Relaxed structures from a DFT study of a free-standing (111) film of 5 cation layers cut from polar orthorhombic (Pca21) ZrO2; polar axis c, with 1 × (O added as a peroxide) on each face per 46 Å² cell

They can include metastable forms, forms that only their symmetry keeps from distorting, and reference structures, such as a clean host or a free molecule. Many lattices were held, and may come from another functional. Learned potentials proposed many of the starting structures, and made any amorphous part.

A film (42 O and 20 Zr atoms), relaxed in r2SCAN+rVV10:
62
Lattice="7.1749 0 0 3.5716 6.3778 0 0 0 28.2" pbc="T T F"
O 3.134 1.768 6.992
O 3.99 2.941 7.222
O 4.594 6.095 7.164
O 8.683 5.691 7.412
O 6.813 2.473 7.696
Zr 5 1.29 8.105
Zr 1.339 1.356 8.217
Zr 3.414 4.834 8.258
Zr 7.183 4.513 8.371
O 8.954 3.509 8.799
O 3.282 0.141 9.013
O 5.227 4.311 9.04
O 6.753 0.313 9.211
O 4.785 1.879 10.032
O 1.545 1.491 10.334
O 7.183 4.423 10.513
O 3.32 4.506 10.675
Zr 3.429 0.393 11.081
Zr 8.852 3.379 11.146
Zr 5.236 3.6 11.085
Zr 7.107 0.293 11.276
O 5.29 5.768 11.761
O 8.769 6.168 11.837
O 6.856 2.261 11.956
O 3.327 2.242 12.062
O 8.637 3.802 13.145
O 5.153 3.714 13.226
O 7.096 0.135 13.507
O 3.373 0.103 13.636
Zr 3.479 2.461 14.113
Zr 6.995 2.452 14.1
Zr 5.218 5.551 14.145
Zr 8.808 5.676 14.059
O 5.225 1.532 14.596
O 1.654 1.69 14.721
O 3.318 4.354 14.963
O 6.882 4.278 15.065
O 8.712 5.828 16.143
O 5.042 5.828 16.23
O 6.98 1.958 16.408
O 3.531 2.293 16.432
Zr 1.716 1.419 16.918
Zr 5.237 1.287 17.128
Zr 3.442 4.481 17.106
Zr 7.085 4.68 17.079
O 8.73 3.569 17.537
O 5.385 3.684 17.692
O 3.335 0.198 17.867
O 10.168 6.195 18.172
O 1.38 1.389 18.994
O 5.082 1.556 19.189
O 3.445 3.764 19.169
O 7.178 4.562 19.4
Zr 5.398 3.566 19.829
Zr 3.148 0.343 19.982
Zr 8.816 3.238 19.958
Zr 6.809 0.409 20.1
O 5.026 5.6 20.505
O 6.906 2.383 20.793
O 2.824 1.976 21.045
O 9.378 5.136 20.992
O 8.517 6.307 21.208

A film (42 O and 20 Zr atoms), relaxed in r2SCAN+rVV10:
62
Lattice="7.1749 0 0 3.5716 6.3778 0 0 0 28.6" pbc="T T F"
O 7.436 2.984 6.981
O 4.57 6.373 7.289
O 8.668 5.767 7.36
O 3.534 2.408 7.474
Zr 1.758 1.6 8.194
O 6.893 2.388 8.222
Zr 3.455 4.934 8.211
Zr 5.005 1.239 8.268
Zr 7.232 4.586 8.447
O 3.308 0.211 9.01
O 9.015 3.73 9.039
O 5.198 4.313 8.975
O 6.493 0.064 9.418
O 4.763 1.924 10.2
O 1.52 1.488 10.277
O 7.151 4.491 10.605
O 3.395 4.453 11.062
Zr 3.443 0.416 11.19
Zr 5.291 3.649 11.208
Zr 8.848 3.366 11.254
Zr 7.111 0.255 11.387
O 5.342 5.815 11.901
O 6.926 2.256 12.026
O 8.744 6.237 11.999
O 3.094 2.11 12.258
O 8.577 3.848 13.245
O 5.122 3.643 13.291
O 7.091 0.09 13.613
O 3.38 0.122 13.872
Zr 6.998 2.456 14.159
Zr 8.801 5.657 14.202
Zr 3.447 2.344 14.295
Zr 5.23 5.509 14.27
O 5.267 1.527 14.792
O 1.56 1.699 14.89
O 6.862 4.239 15.138
O 3.356 4.311 15.078
O 5.205 5.797 16.322
O 8.699 5.795 16.301
O 3.457 2.085 16.546
O 6.901 2.184 16.699
Zr 3.333 4.493 17.131
Zr 5.193 1.257 17.241
Zr 1.569 1.364 17.182
Zr 6.966 4.481 17.225
O 8.801 3.551 17.482
O 5.054 3.649 17.896
O 10.545 6.357 18.044
O 3.452 0.029 18.195
O 1.532 1.538 19.251
O 7.046 3.942 19.295
O 5.384 1.474 19.384
O 3.187 4.312 19.588
Zr 5.067 3.468 20.042
Zr 6.889 0.035 20.072
Zr 3.391 0.345 20.203
Zr 8.591 3.279 20.404
O 5.219 5.583 20.65
O 8.623 5.664 20.859
O 3.43 2.211 20.982
O 7.454 1.76 21.46
O 6.739 3.046 21.619

A film (42 O and 20 Zr atoms), relaxed in r2SCAN+rVV10:
62
Lattice="7.1749 0 0 3.5716 6.3778 0 0 0 28.7" pbc="T T F"
O 5.38 5.17 7.006
O 1.087 0.042 7.338
O 8.72 5.791 7.537
O 3.601 2.576 7.715
O 6.946 2.541 8.063
Zr 3.525 4.815 8.231
Zr 5.226 1.287 8.455
Zr 1.842 1.774 8.476
Zr 7.114 4.652 8.563
O 3.316 0.306 9.105
O 9.025 3.778 9.144
O 5.096 4.491 9.416
O 6.609 0.093 9.531
O 4.761 1.987 10.347
O 1.573 1.545 10.456
O 7.205 4.583 10.695
Zr 3.463 0.476 11.303
Zr 5.344 3.698 11.396
Zr 7.163 0.264 11.543
Zr 8.83 3.437 11.499
O 3.358 4.496 11.455
O 6.947 2.296 12.108
O 5.423 5.814 12.111
O 5.177 0.041 12.211
O 2.952 2.066 12.523
O 8.267 4.053 13.372
O 5.13 3.533 13.451
O 7.201 0.223 13.748
O 3.38 0.122 14.341
Zr 7.027 2.485 14.295
Zr 8.939 5.738 14.384
Zr 3.561 2.284 14.533
Zr 5.235 5.424 14.466
O 5.399 1.445 15.082
O 3.325 4.312 15.086
O 1.584 2.059 15.195
O 6.494 4.078 15.527
O 8.721 5.561 16.445
O 4.702 6.035 16.364
O 3.604 2.242 16.724
Zr 3.414 4.487 17.239
O 6.949 2.123 17.304
Zr 1.767 1.362 17.367
Zr 5.216 1.073 17.487
Zr 7.136 4.329 17.533
O 8.995 3.47 18.087
O 6.901 6.338 18.105
O 5.111 4.014 18.202
O 10.112 6.095 18.53
O 1.512 1.219 19.398
O 4.724 1.654 19.388
O 7.13 4.19 19.601
Zr 5.341 3.431 20.26
Zr 7.187 0.037 20.433
O 3.306 4.195 20.383
Zr 3.425 0.191 20.454
Zr 8.785 3.081 20.49
O 5.299 5.481 21.015
O 6.859 2.104 21.08
O 8.882 6.254 21.405
O 2.823 1.748 21.483
O 8.109 5.045 21.694

A film (42 O and 20 Zr atoms), relaxed in r2SCAN+rVV10:
62
Lattice="7.1749 0 0 3.5716 6.3778 0 0 0 29" pbc="T T F"
O 7.896 5.302 7.019
O 9.09 5.949 7.581
O 5.065 5.804 7.923
O 3.305 2.312 7.995
O 6.973 2.317 8.029
Zr 1.552 1.36 8.578
Zr 6.88 4.582 8.649
Zr 5.125 1.473 8.692
Zr 3.381 4.65 8.756
O 5.122 3.614 9.24
O 8.728 3.875 9.318
O 3.542 0.127 9.48
O 6.832 0.177 9.56
O 1.61 1.582 10.619
O 5.135 1.615 10.768
O 3.398 4.397 10.948
O 6.892 4.406 10.98
Zr 8.728 3.501 11.511
Zr 3.38 0.335 11.562
Zr 6.948 0.35 11.598
Zr 5.153 3.504 11.584
O 8.744 5.807 12.146
O 5.137 5.88 12.183
O 3.311 2.249 12.441
O 7.005 2.247 12.428
O 5.169 3.703 13.628
O 8.725 3.71 13.628
O 3.382 0.078 13.903
O 6.942 0.116 13.93
Zr 3.355 2.449 14.512
Zr 6.965 2.426 14.526
Zr 5.142 5.613 14.496
Zr 8.737 5.581 14.484
O 1.589 1.545 15.088
O 5.143 1.572 15.094
O 3.365 4.32 15.377
O 6.944 4.335 15.387
O 5.098 5.791 16.573
O 8.796 5.782 16.578
O 6.959 2.149 16.819
O 3.361 2.229 16.871
Zr 5.149 1.312 17.396
Zr 6.952 4.533 17.431
Zr 1.585 1.316 17.465
Zr 3.354 4.53 17.492
O 5.201 3.628 18.049
O 8.69 3.634 18.044
O 3.355 0.043 18.241
O 7.003 0.072 18.394
O 5.044 1.478 19.444
O 1.758 1.528 19.536
O 3.362 4.154 19.69
O 6.913 4.423 19.769
Zr 5.183 3.371 20.25
Zr 3.346 0.183 20.319
Zr 6.956 0.295 20.435
Zr 8.682 3.461 20.361
O 5.102 5.731 21.026
O 8.771 5.712 20.977
O 6.884 2.231 21.083
O 3.734 2.08 21.438
O 2.538 2.735 21.981
